Relaxed structures from a DFT study of O on S's site beside a vacancy of S in the same plane in free-standing monolayer 2H-MoS2

They can include metastable forms and reference structures, such as a clean host or a free molecule. Learned potentials proposed many of the starting structures, and made any amorphous part.

A slab (Mo36OS70, charge +2), relaxed in HSE06:
107
Lattice="18.902 0 0 -9.451 16.3696 0 0 0 19" pbc="T T F"
S -0.024 1.802 7.816
S 3.149 1.835 7.993
S 15.78 1.826 7.98
S -1.588 4.533 7.967
S 1.576 4.568 7.97
S 14.179 4.573 8.018
S -3.174 7.255 8.01
S 0.022 7.262 7.992
S -1.573 9.998 8.041
S -3.149 12.728 8.045
S -7.891 15.447 8.007
S 7.88 15.446 8.02
S -4.719 15.457 8.025
S -1.568 15.464 8.048
S 4.731 15.456 8.049
S 6.301 1.831 8.052
S 9.456 1.829 8.067
S 12.618 1.831 8.059
S 4.72 4.563 8.065
S 7.874 4.556 8.082
S 11.029 4.557 8.08
S 3.157 7.267 8.071
S 6.3 7.276 8.09
S 9.446 7.276 8.091
S 12.592 7.274 8.074
S -4.734 9.995 8.059
S 1.586 9.995 8.061
S 4.731 9.994 8.084
S 7.873 9.995 8.089
S 11.018 9.995 8.077
S -6.307 12.723 8.051
S 0.008 12.73 8.052
S 3.159 12.726 8.068
S 6.306 12.722 8.072
S 9.444 12.716 8.059
S 1.583 15.463 8.058
Mo 3.132 0.012 9.543
Mo 0.004 0.074 9.502
Mo -1.49 2.703 9.46
Mo 1.486 2.702 9.462
Mo -3.116 5.437 9.53
Mo -0.03 5.425 9.495
Mo 6.293 0.002 9.585
Mo 9.456 0.002 9.602
Mo 12.619 0.009 9.597
Mo 15.774 0.018 9.569
Mo 4.697 2.729 9.582
Mo 7.871 2.728 9.613
Mo 11.041 2.731 9.612
Mo 14.236 2.749 9.566
Mo 3.116 5.432 9.601
Mo 6.289 5.453 9.629
Mo 9.453 5.455 9.634
Mo 12.621 5.453 9.617
Mo -1.573 8.146 9.554
Mo -4.715 8.174 9.605
Mo 1.562 8.166 9.599
Mo 4.717 8.174 9.633
Mo 7.872 8.182 9.641
Mo 11.029 8.181 9.632
Mo -6.303 10.914 9.61
Mo -3.149 10.905 9.591
Mo 0 10.903 9.594
Mo 3.151 10.909 9.619
Mo 6.301 10.913 9.632
Mo 9.452 10.915 9.626
Mo -4.729 13.646 9.585
Mo -1.575 13.641 9.592
Mo 1.579 13.642 9.604
Mo 4.736 13.646 9.609
Mo 7.886 13.659 9.602
Mo 11.016 13.651 9.586
O -0.026 1.853 10.516
S 3.051 1.83 11.076
S 6.271 1.813 11.139
S 12.652 1.833 11.134
S 15.882 1.892 11.062
S 1.43 4.456 11.06
S 4.688 4.523 11.146
S 14.271 4.54 11.109
S -3.104 7.211 11.098
S -0.041 7.188 11.084
S -4.713 10.002 11.145
S -1.575 9.97 11.124
S 1.56 9.989 11.147
S -3.153 12.733 11.135
S -0.005 12.728 11.143
S -6.304 12.753 11.139
S -7.907 15.524 11.085
S -4.752 15.477 11.117
S -1.584 15.461 11.138
S 1.585 15.467 11.147
S 4.753 15.485 11.134
S 7.922 15.53 11.1
S 9.456 1.814 11.155
S 7.868 4.535 11.173
S 11.045 4.538 11.164
S 3.119 7.246 11.151
S 6.29 7.265 11.184
S 9.455 7.271 11.184
S 12.62 7.271 11.161
S 4.717 10.002 11.175
S 7.877 10.009 11.18
S 11.034 10.011 11.171
S 3.152 12.739 11.157
S 6.312 12.754 11.16
S 9.459 12.754 11.153

A slab (Mo36OS70, charge -1, net moment 1 μB), relaxed in r2SCAN+rVV10:
107
Lattice="19.0338 0 0 -9.5169 16.4837 0 0 0 19" pbc="T T F"
S 0.025 1.801 7.777
S 15.849 1.819 7.942
S -1.591 4.558 7.895
S 3.179 1.845 8.003
S 1.584 4.58 7.97
S 14.283 4.594 8.018
S -3.186 7.312 8.001
S 0.018 7.349 7.969
S -1.586 10.095 8.039
S -7.932 15.544 8.001
S 7.933 15.544 8.006
S -4.748 15.567 8.047
S 6.346 1.844 8.08
S 9.517 1.842 8.096
S 12.689 1.839 8.065
S 4.753 4.59 8.078
S 7.928 4.585 8.112
S 11.104 4.584 8.096
S 3.176 7.316 8.077
S 6.343 7.322 8.114
S 9.513 7.32 8.116
S 12.683 7.32 8.084
S -4.764 10.066 8.069
S 1.597 10.079 8.069
S 4.761 10.064 8.104
S 7.927 10.06 8.111
S 11.099 10.061 8.097
S -6.346 12.809 8.067
S -3.171 12.827 8.066
S 0.007 12.832 8.074
S 3.177 12.819 8.089
S 6.344 12.809 8.085
S 9.513 12.799 8.071
S -1.581 15.578 8.08
S 1.588 15.575 8.083
S 4.753 15.56 8.054
Mo -1.534 2.702 9.378
Mo -0.002 0.073 9.479
Mo 1.491 2.71 9.468
Mo -3.082 5.466 9.507
Mo -0.078 5.509 9.457
Mo 3.151 0.012 9.563
Mo 6.334 0.006 9.624
Mo 9.52 0.006 9.642
Mo 12.707 0.01 9.623
Mo 15.886 0.028 9.56
Mo 4.727 2.75 9.612
Mo 11.12 2.751 9.642
Mo 14.331 2.761 9.569
Mo 3.123 5.469 9.604
Mo 12.721 5.489 9.626
Mo -4.74 8.221 9.611
Mo -1.582 8.224 9.55
Mo 1.567 8.226 9.601
Mo -6.34 10.985 9.635
Mo -3.171 10.986 9.612
Mo -0.001 10.988 9.615
Mo 3.169 10.986 9.645
Mo -4.765 13.743 9.615
Mo -1.587 13.74 9.627
Mo 1.59 13.742 9.638
Mo 4.768 13.747 9.634
Mo 11.095 13.747 9.604
Mo 7.941 13.751 9.613
Mo 7.924 2.748 9.654
Mo 6.326 5.488 9.661
Mo 9.524 5.49 9.667
Mo 4.743 8.23 9.656
Mo 7.927 8.236 9.673
Mo 11.112 8.235 9.658
Mo 6.344 10.99 9.658
Mo 9.518 10.988 9.652
O -0.037 1.853 10.507
S 3.054 1.849 11.102
S 16.01 1.926 11.08
S 1.389 4.504 11.063
S 14.416 4.572 11.121
S -3.095 7.243 11.117
S -0.065 7.241 11.108
S -1.587 10.038 11.143
S -7.984 15.643 11.106
S 7.979 15.657 11.108
S 6.305 1.832 11.185
S 9.527 1.834 11.2
S 12.756 1.854 11.16
S 4.694 4.56 11.184
S 7.921 4.571 11.217
S 11.144 4.574 11.203
S 3.12 7.288 11.176
S 6.324 7.316 11.221
S 9.527 7.321 11.223
S 12.728 7.31 11.19
S 1.564 10.047 11.176
S -4.738 10.053 11.175
S 4.746 10.069 11.209
S 7.932 10.08 11.218
S 11.116 10.077 11.205
S -6.353 12.84 11.173
S -3.18 12.819 11.172
S -0.004 12.814 11.181
S 3.178 12.83 11.193
S 9.521 12.849 11.18
S 6.361 12.85 11.191
S -4.798 15.588 11.155
S -1.597 15.571 11.185
S 1.604 15.58 11.189
S 4.807 15.609 11.161

A slab (Mo36OS70, charge -1, net moment 1 μB), relaxed in HSE06:
107
Lattice="18.902 0 0 -9.451 16.3696 0 0 0 19" pbc="T T F"
S 0.024 1.79 7.795
S 15.74 1.805 7.949
S -1.576 4.526 7.909
S 3.155 1.831 8.014
S 1.584 4.54 7.972
S 14.182 4.561 8.019
S -3.163 7.261 8.007
S 0.018 7.305 7.971
S -1.576 10.025 8.045
S -7.878 15.439 8.011
S 7.879 15.439 8.014
S 6.301 1.829 8.083
S 9.45 1.828 8.096
S 12.601 1.824 8.066
S 4.724 4.555 8.078
S 7.875 4.552 8.111
S 11.028 4.552 8.095
S 3.155 7.266 8.077
S 6.3 7.271 8.112
S 9.449 7.27 8.114
S 12.596 7.27 8.086
S -4.731 9.997 8.073
S 1.585 10.012 8.071
S 4.728 9.997 8.103
S 7.873 9.992 8.11
S 11.023 9.993 8.099
S -6.302 12.722 8.073
S -3.15 12.739 8.071
S 0.005 12.744 8.077
S 3.154 12.732 8.09
S 6.301 12.722 8.087
S 9.448 12.713 8.075
S -4.717 15.46 8.055
S -1.572 15.47 8.083
S 1.576 15.466 8.084
S 4.72 15.453 8.058
Mo -1.531 2.681 9.388
Mo -0.056 5.473 9.447
Mo -0.003 0.071 9.483
Mo 1.483 2.694 9.475
Mo -3.073 5.423 9.503
Mo -1.572 8.167 9.55
Mo 3.129 0.011 9.566
Mo 6.29 0.006 9.621
Mo 9.454 0.005 9.635
Mo 12.618 0.009 9.616
Mo 15.774 0.025 9.56
Mo 4.696 2.731 9.608
Mo 7.87 2.729 9.646
Mo 11.042 2.732 9.633
Mo 14.228 2.743 9.564
Mo 3.109 5.431 9.596
Mo 12.632 5.451 9.619
Mo -4.708 8.163 9.607
Mo 1.558 8.171 9.594
Mo 4.712 8.174 9.646
Mo 11.035 8.178 9.65
Mo -6.297 10.909 9.631
Mo -3.15 10.911 9.609
Mo -0.001 10.912 9.61
Mo 3.147 10.911 9.637
Mo 6.301 10.914 9.649
Mo 9.453 10.912 9.645
Mo -4.732 13.648 9.614
Mo -1.577 13.645 9.624
Mo 1.578 13.647 9.631
Mo 4.734 13.652 9.627
Mo 7.886 13.656 9.609
Mo 11.017 13.652 9.603
Mo 6.285 5.45 9.652
Mo 9.458 5.452 9.657
Mo 7.873 8.179 9.663
O -0.041 1.842 10.503
S 3.038 1.837 11.095
S 12.664 1.84 11.146
S 15.883 1.906 11.077
S 1.397 4.48 11.055
S 14.308 4.538 11.111
S -3.077 7.191 11.104
S -0.059 7.193 11.094
S -1.576 9.969 11.132
S -7.928 15.532 11.1
S -4.763 15.48 11.146
S 4.77 15.499 11.148
S 7.922 15.545 11.101
S 6.264 1.82 11.172
S 9.461 1.821 11.184
S 4.667 4.531 11.169
S 7.868 4.541 11.199
S 11.066 4.542 11.186
S 3.102 7.239 11.159
S 6.282 7.266 11.202
S 9.461 7.27 11.205
S 12.638 7.26 11.175
S -4.705 9.983 11.163
S 1.555 9.979 11.162
S 4.714 10 11.191
S 7.877 10.01 11.2
S 11.038 10.006 11.19
S -6.31 12.75 11.163
S -3.157 12.73 11.161
S -0.003 12.726 11.168
S 3.156 12.741 11.178
S 6.316 12.76 11.176
S 9.454 12.759 11.168
S -1.585 15.464 11.172
S 1.592 15.472 11.174

A slab (Mo36OS70, charge -2, net moment 2 μB), relaxed in r2SCAN+rVV10:
107
Lattice="19.0338 0 0 -9.5169 16.4837 0 0 0 19" pbc="T T F"
S 0.032 1.803 7.783
S -1.596 4.571 7.892
S 3.193 1.835 8.003
S 15.849 1.83 7.957
S 1.612 4.564 7.956
S 14.244 4.57 7.993
S -3.183 7.346 7.985
S 0.008 7.356 7.975
S -1.584 10.097 8.046
S -7.93 15.547 8.007
S 7.936 15.556 8.017
S 6.352 1.836 8.08
S 9.515 1.833 8.096
S 12.682 1.829 8.066
S 4.761 4.583 8.075
S 7.926 4.579 8.109
S 11.092 4.576 8.088
S 3.174 7.314 8.078
S 6.34 7.321 8.112
S 9.509 7.321 8.11
S 12.679 7.323 8.073
S -4.764 10.077 8.066
S 1.594 10.079 8.076
S 4.758 10.067 8.108
S 7.924 10.065 8.111
S 11.097 10.067 8.095
S -6.345 12.815 8.07
S -3.168 12.829 8.072
S 0.007 12.832 8.083
S 3.177 12.822 8.098
S 6.344 12.817 8.093
S 9.512 12.807 8.075
S -4.742 15.563 8.05
S -1.578 15.573 8.085
S 1.587 15.57 8.091
S 4.756 15.567 8.064
Mo -1.505 2.719 9.382
Mo -0.028 5.471 9.441
Mo 0.007 0.081 9.487
Mo 1.51 2.705 9.469
Mo -3.149 5.472 9.461
Mo 3.16 0.008 9.567
Mo 6.338 0.002 9.628
Mo 9.52 0.002 9.647
Mo 12.702 0.009 9.63
Mo 15.888 0.038 9.568
Mo 4.737 2.743 9.611
Mo 11.113 2.745 9.64
Mo 14.313 2.759 9.57
Mo 3.133 5.458 9.601
Mo 12.708 5.484 9.611
Mo -4.743 8.228 9.598
Mo -1.585 8.229 9.556
Mo 1.565 8.222 9.6
Mo 11.109 8.236 9.648
Mo -6.341 10.989 9.634
Mo -3.17 10.99 9.616
Mo -0.003 10.989 9.623
Mo -7.937 13.749 9.609
Mo -4.761 13.743 9.62
Mo -1.586 13.74 9.635
Mo 1.589 13.742 9.647
Mo 4.768 13.753 9.642
Mo 7.943 13.758 9.618
Mo 7.925 2.743 9.653
Mo 6.329 5.485 9.659
Mo 9.519 5.488 9.661
Mo 4.742 8.227 9.655
Mo 7.926 8.237 9.669
Mo 3.167 10.986 9.651
Mo 6.343 10.993 9.661
Mo 9.517 10.992 9.651
O -0.011 1.855 10.522
S 3.068 1.844 11.103
S 16.018 1.948 11.078
S 1.407 4.486 11.074
S 14.397 4.577 11.115
S -3.114 7.23 11.099
S -0.061 7.214 11.094
S -1.589 10.036 11.149
S -7.977 15.644 11.112
S 7.982 15.667 11.113
S 6.311 1.828 11.187
S 9.526 1.832 11.203
S 12.747 1.853 11.164
S 4.701 4.555 11.183
S 7.922 4.57 11.214
S 11.139 4.573 11.196
S 3.118 7.28 11.171
S 6.324 7.314 11.217
S 9.528 7.321 11.215
S 12.727 7.309 11.172
S 1.562 10.042 11.18
S -4.74 10.051 11.172
S 4.745 10.066 11.21
S 7.932 10.08 11.216
S 11.115 10.075 11.2
S -6.352 12.84 11.176
S -3.179 12.818 11.179
S -0.004 12.814 11.191
S 3.179 12.83 11.2
S 6.363 12.854 11.195
S 9.522 12.852 11.183
S -4.793 15.585 11.16
S -1.596 15.57 11.192
S 1.602 15.579 11.197
S 4.807 15.617 11.169

A slab (Mo36OS70, charge -2), relaxed in r2SCAN+rVV10:
107
Lattice="19.0338 0 0 -9.5169 16.4837 0 0 0 19" pbc="T T F"
S 0.039 1.781 7.765
S 15.845 1.799 7.926
S -1.583 4.555 7.88
S 3.175 1.847 8.005
S 1.55 4.584 7.996
S 14.301 4.592 8.027
S -3.181 7.322 8.007
S 0.019 7.369 7.97
S -1.584 10.118 8.035
S -7.93 15.533 7.998
S 7.929 15.53 8.001
S 6.341 1.848 8.092
S 9.516 1.845 8.106
S 12.69 1.835 8.063
S 4.736 4.592 8.095
S 7.924 4.585 8.127
S 11.111 4.581 8.105
S 3.164 7.313 8.096
S 6.336 7.317 8.132
S 9.516 7.314 8.131
S 12.693 7.314 8.094
S -4.76 10.065 8.075
S 1.595 10.084 8.081
S 4.754 10.059 8.119
S 7.924 10.052 8.124
S 11.103 10.052 8.108
S -6.343 12.805 8.072
S -3.172 12.837 8.069
S 0.006 12.843 8.08
S 3.174 12.82 8.099
S 6.337 12.801 8.094
S 9.512 12.788 8.076
S -4.749 15.571 8.052
S -1.583 15.585 8.086
S 1.584 15.577 8.09
S 4.747 15.554 8.057
Mo -1.538 2.677 9.333
Mo -0.005 0.062 9.467
Mo 1.477 2.685 9.468
Mo -3.034 5.483 9.52
Mo -0.138 5.565 9.471
Mo 3.148 0.013 9.565
Mo 6.33 0.008 9.632
Mo 9.518 0.009 9.649
Mo 12.706 0.009 9.627
Mo 15.878 0.025 9.554
Mo 4.717 2.747 9.623
Mo 11.126 2.746 9.649
Mo 14.342 2.74 9.564
Mo 3.102 5.467 9.619
Mo 12.732 5.484 9.632
Mo -4.733 8.22 9.619
Mo 1.556 8.235 9.615
Mo -1.574 8.255 9.551
Mo -6.336 10.983 9.642
Mo -3.169 10.998 9.615
Mo -0.004 11.001 9.622
Mo -4.766 13.746 9.62
Mo -1.59 13.749 9.633
Mo 1.588 13.747 9.646
Mo 4.764 13.747 9.643
Mo 7.938 13.743 9.613
Mo 11.095 13.739 9.605
Mo 7.923 2.747 9.665
Mo 6.318 5.484 9.677
Mo 9.527 5.484 9.68
Mo 4.735 8.226 9.673
Mo 7.928 8.229 9.687
Mo 11.12 8.227 9.669
Mo 3.165 10.99 9.658
Mo 6.341 10.985 9.67
Mo 9.52 10.98 9.66
O -0.048 1.824 10.496
S 3.043 1.846 11.108
S 16.038 1.939 11.076
S 1.344 4.502 11.054
S 14.447 4.566 11.116
S -3.074 7.256 11.131
S -0.086 7.268 11.139
S -1.589 10.056 11.15
S -7.987 15.638 11.103
S 7.974 15.653 11.1
S 6.3 1.833 11.194
S 9.53 1.835 11.209
S 12.767 1.853 11.163
S 4.678 4.556 11.197
S 7.919 4.569 11.229
S 11.156 4.567 11.211
S 3.105 7.284 11.19
S 6.32 7.312 11.235
S 9.533 7.315 11.234
S 12.743 7.301 11.199
S -4.731 10.055 11.18
S 1.557 10.057 11.189
S 4.74 10.068 11.222
S 7.933 10.076 11.228
S 11.122 10.072 11.212
S -6.353 12.839 11.177
S -3.182 12.827 11.177
S -0.007 12.824 11.189
S 3.175 12.835 11.204
S 6.36 12.85 11.197
S 9.521 12.846 11.183
S -4.805 15.591 11.159
S -1.6 15.576 11.192
S 1.605 15.585 11.196
S 4.806 15.614 11.169

A slab (Mo36OS70, charge +2), relaxed in rev-vdW-DF2:
107
Lattice="19.0201 0 0 -9.5101 16.4719 0 0 0 19" pbc="T T F"
S -0.021 1.815 7.786
S -1.6 4.566 7.907
S 1.583 4.595 7.946
S 3.172 1.846 7.975
S 6.341 1.843 8.044
S 12.695 1.843 8.042
S 15.874 1.839 7.952
S 14.268 4.6 7.994
S -3.19 7.302 7.986
S 0.018 7.31 7.969
S -4.763 10.057 8.047
S -1.583 10.064 8.025
S -6.346 12.802 8.043
S -3.168 12.808 8.036
S 0.009 12.811 8.044
S -7.939 15.544 7.994
S 7.929 15.542 8.004
S -4.748 15.554 8.015
S -1.577 15.562 8.04
S 1.595 15.561 8.05
S 4.762 15.555 8.037
S 9.516 1.842 8.059
S 4.749 4.592 8.054
S 7.923 4.586 8.075
S 11.098 4.586 8.068
S 3.176 7.314 8.057
S 6.339 7.322 8.082
S 9.505 7.322 8.083
S 12.67 7.32 8.059
S 1.596 10.059 8.05
S 4.76 10.057 8.077
S 7.922 10.058 8.084
S 11.087 10.057 8.069
S 3.179 12.807 8.061
S 6.344 12.802 8.064
S 9.503 12.795 8.051
Mo -1.505 2.741 9.436
Mo 3.15 0.015 9.548
Mo 0.001 0.081 9.501
Mo 1.494 2.721 9.457
Mo -3.118 5.462 9.514
Mo -0.051 5.452 9.48
Mo 6.332 0.003 9.595
Mo 9.516 0.004 9.613
Mo 12.701 0.013 9.605
Mo 15.877 0.027 9.568
Mo 4.725 2.746 9.59
Mo 7.92 2.746 9.625
Mo 11.114 2.75 9.62
Mo 14.328 2.769 9.562
Mo 3.128 5.466 9.603
Mo 6.326 5.487 9.64
Mo 9.514 5.49 9.645
Mo 12.705 5.487 9.618
Mo -4.742 8.221 9.606
Mo -1.583 8.196 9.551
Mo 1.568 8.214 9.601
Mo 4.744 8.224 9.643
Mo 11.1 8.232 9.642
Mo -6.34 10.981 9.62
Mo -3.167 10.972 9.598
Mo -0.001 10.971 9.602
Mo 3.169 10.976 9.63
Mo 6.34 10.982 9.645
Mo 9.511 10.984 9.638
Mo -4.758 13.732 9.595
Mo -1.584 13.727 9.602
Mo 1.59 13.729 9.616
Mo 4.766 13.736 9.621
Mo 7.934 13.747 9.611
Mo 11.086 13.738 9.595
Mo 7.921 8.232 9.655
O -0.03 1.874 10.525
S 3.062 1.846 11.099
S 15.995 1.926 11.079
S 1.421 4.484 11.076
S 14.377 4.571 11.125
S -3.115 7.241 11.116
S -0.051 7.218 11.103
S -1.585 10.025 11.148
S -7.962 15.628 11.108
S -4.784 15.576 11.144
S 7.972 15.636 11.122
S 6.308 1.826 11.167
S 9.519 1.828 11.184
S 12.741 1.851 11.158
S 4.707 4.553 11.172
S 7.918 4.565 11.202
S 11.124 4.568 11.191
S 3.131 7.288 11.176
S 6.326 7.31 11.214
S 9.517 7.316 11.213
S 12.706 7.312 11.185
S 1.565 10.044 11.174
S -4.738 10.056 11.171
S 4.744 10.064 11.205
S 7.927 10.073 11.21
S 11.106 10.072 11.2
S -6.343 12.833 11.168
S -3.172 12.811 11.163
S -0.005 12.806 11.171
S 3.172 12.82 11.187
S 6.352 12.837 11.19
S 9.518 12.838 11.182
S -1.593 15.559 11.168
S 1.599 15.567 11.176
S 4.791 15.593 11.159

A slab (Mo36OS70, charge +1, net moment 1 μB), relaxed in rev-vdW-DF2:
107
Lattice="19.0201 0 0 -9.5101 16.4719 0 0 0 19" pbc="T T F"
S -0.019 1.814 7.79
S -1.6 4.564 7.91
S 1.582 4.593 7.946
S 3.173 1.845 7.975
S 6.341 1.843 8.041
S 12.693 1.842 8.037
S 15.874 1.839 7.951
S 4.749 4.59 8.047
S 14.267 4.599 7.991
S -3.191 7.304 7.983
S 0.018 7.31 7.968
S -4.763 10.059 8.042
S -1.583 10.067 8.021
S 1.595 10.06 8.045
S -6.346 12.804 8.039
S -3.169 12.81 8.034
S 0.009 12.812 8.042
S 9.504 12.797 8.045
S -7.938 15.543 7.99
S 7.93 15.542 8
S -4.748 15.554 8.014
S -1.578 15.562 8.04
S 1.594 15.562 8.048
S 4.762 15.555 8.033
S 9.515 1.841 8.055
S 7.923 4.584 8.07
S 11.096 4.585 8.061
S 3.175 7.313 8.052
S 6.338 7.321 8.076
S 9.504 7.321 8.076
S 12.67 7.321 8.053
S 4.759 10.058 8.071
S 7.921 10.059 8.076
S 11.088 10.059 8.063
S 3.179 12.808 8.057
S 6.344 12.804 8.058
Mo -1.505 2.739 9.437
Mo 3.15 0.014 9.549
Mo 0 0.078 9.5
Mo 1.495 2.721 9.459
Mo -3.119 5.464 9.511
Mo -0.051 5.453 9.48
Mo -1.584 8.196 9.549
Mo 6.332 0.004 9.596
Mo 9.516 0.005 9.613
Mo 12.702 0.013 9.604
Mo 15.879 0.027 9.566
Mo 4.725 2.748 9.589
Mo 7.92 2.747 9.623
Mo 11.114 2.751 9.617
Mo 14.325 2.771 9.558
Mo 3.129 5.466 9.599
Mo 6.326 5.487 9.635
Mo 9.514 5.49 9.639
Mo 12.703 5.488 9.612
Mo -4.743 8.222 9.601
Mo 1.569 8.213 9.597
Mo 4.744 8.225 9.637
Mo 7.921 8.233 9.648
Mo 11.099 8.233 9.635
Mo -6.34 10.981 9.616
Mo -3.169 10.972 9.597
Mo 0 10.971 9.6
Mo 3.169 10.976 9.626
Mo 6.34 10.983 9.639
Mo 9.51 10.984 9.632
Mo -4.76 13.732 9.595
Mo -1.584 13.727 9.603
Mo 1.591 13.729 9.615
Mo 4.767 13.737 9.617
Mo 7.935 13.745 9.607
Mo 11.086 13.739 9.593
O -0.029 1.873 10.534
S 3.062 1.847 11.1
S 15.993 1.924 11.081
S 1.425 4.487 11.08
S 14.373 4.573 11.125
S -3.117 7.244 11.117
S -0.05 7.22 11.104
S -1.585 10.023 11.146
S -7.964 15.627 11.112
S -4.786 15.576 11.145
S 7.972 15.634 11.124
S 6.307 1.829 11.168
S 9.52 1.831 11.183
S 12.742 1.853 11.156
S 4.708 4.555 11.173
S 7.918 4.567 11.2
S 11.123 4.571 11.189
S 3.133 7.288 11.176
S 6.326 7.311 11.21
S 9.516 7.317 11.209
S 12.704 7.313 11.183
S 1.567 10.043 11.173
S -4.74 10.055 11.17
S 4.745 10.063 11.202
S 7.926 10.072 11.207
S 11.104 10.072 11.196
S -6.345 12.831 11.168
S -3.174 12.81 11.163
S -0.004 12.805 11.171
S 3.174 12.819 11.185
S 6.353 12.837 11.188
S 9.517 12.837 11.18
S -1.593 15.56 11.169
S 1.601 15.568 11.176
S 4.794 15.593 11.159

A slab (Mo36OS70), relaxed in rev-vdW-DF2:
107
Lattice="19.0201 0 0 -9.5101 16.4719 0 0 0 19" pbc="T T F"
S -0.019 1.815 7.788
S 15.873 1.84 7.946
S -1.599 4.562 7.885
S 1.579 4.59 7.944
S 3.175 1.843 7.975
S 6.341 1.842 8.043
S 12.689 1.839 8.033
S 4.749 4.589 8.045
S 14.268 4.597 7.985
S -3.189 7.303 7.978
S 0.015 7.309 7.965
S 3.175 7.312 8.049
S -4.763 10.061 8.041
S -1.583 10.072 8.02
S 1.595 10.061 8.045
S -6.346 12.805 8.041
S -3.169 12.812 8.038
S 0.009 12.815 8.046
S 9.505 12.798 8.047
S -7.937 15.543 7.987
S 7.931 15.542 7.996
S -4.748 15.554 8.018
S -1.578 15.563 8.046
S 4.763 15.557 8.032
S 9.513 1.84 8.058
S 7.922 4.584 8.072
S 11.094 4.584 8.058
S 6.338 7.32 8.078
S 9.504 7.32 8.078
S 12.67 7.321 8.05
S 4.758 10.059 8.074
S 7.921 10.059 8.078
S 11.088 10.06 8.065
S 3.179 12.809 8.061
S 6.343 12.805 8.06
S 1.594 15.562 8.051
Mo -1.508 2.752 9.423
Mo -0.005 0.08 9.494
Mo 1.492 2.721 9.457
Mo -0.065 5.446 9.47
Mo -3.105 5.457 9.496
Mo -1.585 8.198 9.544
Mo 3.148 0.013 9.551
Mo 6.331 0.006 9.601
Mo 9.516 0.006 9.618
Mo 12.704 0.013 9.605
Mo 15.885 0.032 9.561
Mo 4.724 2.75 9.59
Mo 7.92 2.747 9.626
Mo 11.114 2.752 9.617
Mo 14.324 2.771 9.552
Mo 3.126 5.466 9.593
Mo 6.323 5.486 9.637
Mo 9.515 5.489 9.641
Mo 12.705 5.49 9.607
Mo -4.743 8.217 9.596
Mo 1.569 8.209 9.593
Mo 4.742 8.224 9.638
Mo 7.921 8.233 9.65
Mo 11.1 8.233 9.635
Mo -6.339 10.98 9.619
Mo -3.17 10.972 9.598
Mo 0 10.971 9.602
Mo 3.167 10.975 9.629
Mo 6.34 10.984 9.641
Mo 9.51 10.984 9.635
Mo -7.935 13.742 9.596
Mo -4.761 13.732 9.599
Mo -1.585 13.727 9.608
Mo 1.592 13.73 9.619
Mo 4.768 13.74 9.62
Mo 7.936 13.746 9.607
O -0.03 1.88 10.535
S 3.058 1.85 11.098
S 15.995 1.935 11.081
S 1.416 4.488 11.079
S 14.383 4.573 11.121
S -3.111 7.235 11.115
S -0.057 7.213 11.102
S -1.586 10.02 11.143
S -7.971 15.631 11.115
S -4.79 15.577 11.148
S 7.974 15.64 11.126
S 6.304 1.832 11.172
S 9.522 1.834 11.186
S 12.747 1.857 11.153
S 4.7 4.558 11.177
S 7.917 4.569 11.203
S 11.129 4.574 11.191
S 3.128 7.284 11.178
S 6.324 7.311 11.212
S 9.518 7.317 11.211
S 12.708 7.31 11.184
S -4.739 10.047 11.172
S 1.566 10.036 11.175
S 4.745 10.062 11.204
S 7.926 10.073 11.211
S 11.105 10.071 11.199
S -6.348 12.831 11.171
S -3.176 12.807 11.166
S -0.003 12.803 11.175
S 3.177 12.819 11.189
S 6.355 12.839 11.191
S 9.515 12.839 11.182
S -1.593 15.561 11.174
S 1.604 15.57 11.179
S 4.801 15.6 11.161
